Relaxed structures from a DFT study of CF3I adsorbed on hydroxylated α-Al2O3(0001), with 15.3 bridging OH per nm²

They can include metastable forms and reference structures, such as a clean host or a free molecule. Learned potentials proposed many of the starting structures, and made any amorphous part.

The free adsorbate (CF3I), relaxed in r2SCAN+rVV10:
5
CF3I
C 0.047 0.128 0.073
F 0.055 1.159 -0.766
F -0.765 0.413 1.085
F 1.277 -0.038 0.55
I -0.614 -1.661 -0.941

A slab (Al49CF3H21IO84), relaxed in r2SCAN+rVV10 with the first 35 atoms held:
159
Lattice="12.5758 0 0 -6.2879 10.891 0 0 0 24" pbc="T T F"
Al 0.001 0 5
Al 8.085 1.556 5
Al 3.594 3.112 5
Al -0.897 4.668 5
Al 7.187 6.224 5
Al 2.696 7.78 5
Al -1.796 9.335 5
O 11.002 0.59 5.137
O 1.299 1.069 5.137
O 3.871 1.453 5.137
O 6.511 2.146 5.137
O 9.383 2.625 5.137
O -0.621 3.009 5.137
O 2.019 3.702 5.137
O 4.892 4.181 5.137
O 7.464 4.565 5.137
O -2.472 5.258 5.137
O 0.401 5.737 5.137
O 2.972 6.121 5.137
O 5.612 6.814 5.137
O -4.091 7.293 5.137
O -1.519 7.677 5.137
O 1.121 8.369 5.137
O 3.994 8.848 5.137
O 6.565 9.233 5.137
O -3.37 9.925 5.137
O -0.498 10.404 5.137
O 2.074 10.789 5.137
Al 5.391 1.038 6.002
Al 0.899 2.594 6.002
Al 8.984 4.149 6.002
Al 4.492 5.705 6.002
Al 0.001 7.261 6.002
Al -4.49 8.817 6.002
Al 3.594 10.373 6.002
Al 2.696 0.519 6.281
Al 10.78 2.075 6.281
Al 6.29 3.631 6.281
Al 1.797 5.187 6.28
Al -2.694 6.743 6.281
Al 5.391 8.299 6.282
Al 0.899 9.854 6.281
O 4.276 0.066 7.28
O 6.789 0.559 7.278
O 9.598 0.933 7.279
O -0.215 1.622 7.281
O 2.297 2.116 7.278
O 5.107 2.489 7.278
O 7.869 3.177 7.28
O 10.382 3.671 7.277
O 0.616 4.045 7.28
O 3.377 4.733 7.28
O 5.89 5.227 7.278
O 8.699 5.6 7.278
O -1.114 6.289 7.28
O 1.399 6.782 7.278
O 4.207 7.156 7.28
O 6.97 7.845 7.28
O -3.092 8.339 7.278
O -0.284 8.712 7.278
O 2.479 9.401 7.28
O 4.992 9.894 7.279
O -4.775 10.269 7.279
Al 3.595 3.111 8.145
Al 8.087 1.554 8.152
Al -0.898 4.667 8.15
Al 7.188 6.222 8.151
Al 2.695 7.779 8.151
Al -1.796 9.334 8.151
Al -6.286 10.89 8.152
Al 5.39 1.037 8.611
Al 0.896 2.594 8.613
Al 8.981 4.15 8.612
Al 4.49 5.707 8.609
Al -0.003 7.264 8.611
Al -4.494 8.817 8.612
Al 3.592 10.373 8.613
O 8.361 0.12 9.463
O 11.187 0.478 9.468
O 1.113 0.965 9.467
O 3.867 1.675 9.459
O 6.696 2.034 9.466
O 9.198 2.52 9.466
O -0.621 3.233 9.465
O 2.204 3.593 9.473
O 4.706 4.074 9.465
O 7.462 4.788 9.463
O -2.288 5.145 9.466
O 0.212 5.632 9.463
O 2.969 6.34 9.466
O 5.796 6.701 9.466
O 8.298 7.187 9.465
O -1.521 7.9 9.463
O 1.306 8.259 9.464
O 3.808 8.742 9.466
O 6.564 9.456 9.464
O -3.187 9.813 9.467
O -0.684 10.299 9.465
Al 2.695 0.515 10.39
Al 10.781 2.074 10.39
Al 6.295 3.629 10.389
Al 1.787 5.19 10.383
Al -2.694 6.741 10.388
Al 5.393 8.297 10.389
Al 0.899 9.853 10.388
Al 12.553 0.02 10.725
Al 8.065 1.576 10.723
Al 3.581 3.117 10.706
Al -0.922 4.687 10.721
Al 7.166 6.244 10.723
Al 2.675 7.803 10.722
Al -1.819 9.355 10.723
O 6.937 0.444 11.608
H 4.821 0.6 11.648
O 9.605 1.1 11.567
O -0.423 1.542 11.628
O 2.451 2.01 11.61
O 5.117 2.653 11.561
O 7.661 3.097 11.626
O -2.044 3.556 11.609
O 0.625 4.222 11.573
O 3.205 4.665 11.614
O 6.031 5.113 11.601
H 3.957 5.288 11.582
O 8.706 5.765 11.566
O -1.321 6.21 11.624
O 1.54 6.672 11.593
H -0.571 6.828 11.642
O 4.214 7.317 11.564
O 6.762 7.763 11.627
O -2.946 8.223 11.606
O -0.278 8.88 11.568
O 2.271 9.32 11.628
O 5.138 9.777 11.606
O -4.768 10.44 11.569
O -2.221 10.878 11.625
H 0.33 2.155 11.657
H 8.412 3.714 11.654
H 7.515 8.378 11.654
H 3.023 9.935 11.654
H 7.322 0.165 12.441
H 2.828 1.728 12.447
H -1.66 3.276 12.444
H -2.565 7.945 12.442
H 5.514 9.498 12.444
H 9.774 1.348 12.476
H 5.297 2.861 12.477
H 0.747 4.487 12.486
H 6.386 4.842 12.451
H 8.875 6.009 12.476
H 1.845 6.452 12.476
H 4.386 7.538 12.479
H -0.114 9.135 12.475
H -4.601 10.686 12.479
I 3.126 4.487 14.304
C 3.043 4.42 16.481
F 2.789 3.179 16.91
F 2.081 5.221 16.948
F 4.202 4.811 17.019

A slab (Al49CF3H21IO84), relaxed in r2SCAN+rVV10 with the first 35 atoms held:
159
Lattice="12.5758 0 0 -6.2879 10.891 0 0 0 24" pbc="T T F"
Al 0.001 0 5
Al 8.085 1.556 5
Al 3.594 3.112 5
Al -0.897 4.668 5
Al 7.187 6.224 5
Al 2.696 7.78 5
Al -1.796 9.335 5
O 11.002 0.59 5.137
O 1.299 1.069 5.137
O 3.871 1.453 5.137
O 6.511 2.146 5.137
O 9.383 2.625 5.137
O -0.621 3.009 5.137
O 2.019 3.702 5.137
O 4.892 4.181 5.137
O 7.464 4.565 5.137
O -2.472 5.258 5.137
O 0.401 5.737 5.137
O 2.972 6.121 5.137
O 5.612 6.814 5.137
O -4.091 7.293 5.137
O -1.519 7.677 5.137
O 1.121 8.369 5.137
O 3.994 8.848 5.137
O 6.565 9.233 5.137
O -3.37 9.925 5.137
O -0.498 10.404 5.137
O 2.074 10.789 5.137
Al 5.391 1.038 6.002
Al 0.899 2.594 6.002
Al 8.984 4.149 6.002
Al 4.492 5.705 6.002
Al 0.001 7.261 6.002
Al -4.49 8.817 6.002
Al 3.594 10.373 6.002
Al 2.696 0.519 6.281
Al 10.78 2.074 6.281
Al 6.289 3.631 6.281
Al 1.798 5.187 6.28
Al -2.695 6.743 6.28
Al 5.39 8.299 6.281
Al 0.899 9.854 6.281
O 4.276 0.066 7.28
O 6.789 0.559 7.278
O 9.598 0.933 7.279
O -0.216 1.622 7.28
O 2.298 2.115 7.278
O 5.107 2.489 7.279
O 7.869 3.177 7.281
O 10.382 3.672 7.278
O 0.615 4.045 7.278
O 3.377 4.733 7.28
O 5.891 5.226 7.278
O 8.7 5.601 7.28
O -1.115 6.289 7.28
O 1.399 6.782 7.278
O 4.208 7.156 7.279
O 6.97 7.845 7.28
O -3.092 8.338 7.278
O -0.284 8.711 7.28
O 2.478 9.4 7.28
O 4.992 9.894 7.278
O -4.775 10.268 7.278
Al -0.896 4.667 8.145
Al 7.187 6.222 8.15
Al 8.086 1.555 8.152
Al 3.596 3.11 8.152
Al 2.697 7.778 8.151
Al -1.796 9.335 8.151
Al -6.287 10.89 8.151
Al 5.388 1.038 8.613
Al 0.898 2.592 8.611
Al 8.98 4.15 8.613
Al 4.489 5.705 8.612
Al -0.001 7.263 8.609
Al -4.495 8.82 8.61
Al 3.59 10.373 8.612
O 8.36 0.121 9.464
O 11.185 0.478 9.467
O 1.112 0.964 9.466
O 3.869 1.676 9.464
O 6.695 2.034 9.468
O 9.198 2.521 9.467
O -0.625 3.231 9.459
O 2.204 3.589 9.466
O 4.707 4.076 9.466
O 7.463 4.789 9.465
O -2.288 5.149 9.473
O 0.215 5.63 9.465
O 2.97 6.344 9.463
O 5.796 6.701 9.466
O 8.296 7.188 9.463
O -1.522 7.896 9.466
O 1.304 8.257 9.467
O 3.807 8.743 9.466
O 6.563 9.456 9.463
O -3.186 9.814 9.465
O -0.684 10.297 9.467
Al 2.696 0.518 10.389
Al 10.779 2.071 10.39
Al 6.29 3.629 10.39
Al 1.803 5.184 10.389
Al -2.704 6.746 10.383
Al 5.39 8.297 10.389
Al 0.901 9.852 10.39
Al 12.553 0.02 10.723
Al 8.062 1.576 10.725
Al 3.573 3.132 10.723
Al -0.91 4.673 10.706
Al 7.163 6.243 10.721
Al 2.674 7.799 10.723
Al -1.816 9.358 10.723
O 6.935 0.442 11.608
O 9.604 1.104 11.57
O -0.424 1.542 11.625
O 2.446 2 11.609
H 0.33 2.156 11.648
O 5.114 2.655 11.568
O 7.662 3.098 11.629
O -2.04 3.565 11.61
O 0.626 4.208 11.561
O 3.17 4.653 11.627
O 6.041 5.112 11.61
O 8.71 5.777 11.573
O -1.286 6.22 11.615
O 1.54 6.669 11.602
H -0.535 6.844 11.588
O 4.214 7.321 11.567
O 6.763 7.765 11.625
O -2.951 8.227 11.593
H 7.513 8.384 11.643
O -0.277 8.872 11.565
O 2.271 9.319 11.628
O 5.139 9.779 11.607
O -4.77 10.436 11.569
O -2.22 10.876 11.628
H 4.821 0.6 11.654
H 8.415 3.711 11.656
H 3.921 5.27 11.654
H 3.025 9.933 11.654
H 7.314 0.162 12.444
H 2.833 1.72 12.441
H -1.664 3.283 12.447
H 6.426 4.832 12.444
H 5.523 9.499 12.442
H 9.772 1.35 12.479
H 5.282 2.905 12.476
H 0.806 4.416 12.477
H 8.83 6.044 12.486
H 1.897 6.397 12.451
H 4.383 7.566 12.476
H -2.645 8.007 12.476
H -0.107 9.098 12.48
H -4.606 10.694 12.476
I -1.388 6.047 14.307
C -1.494 5.992 16.484
F -2.751 6.157 16.91
F -1.051 4.822 16.954
F -0.748 6.96 17.023
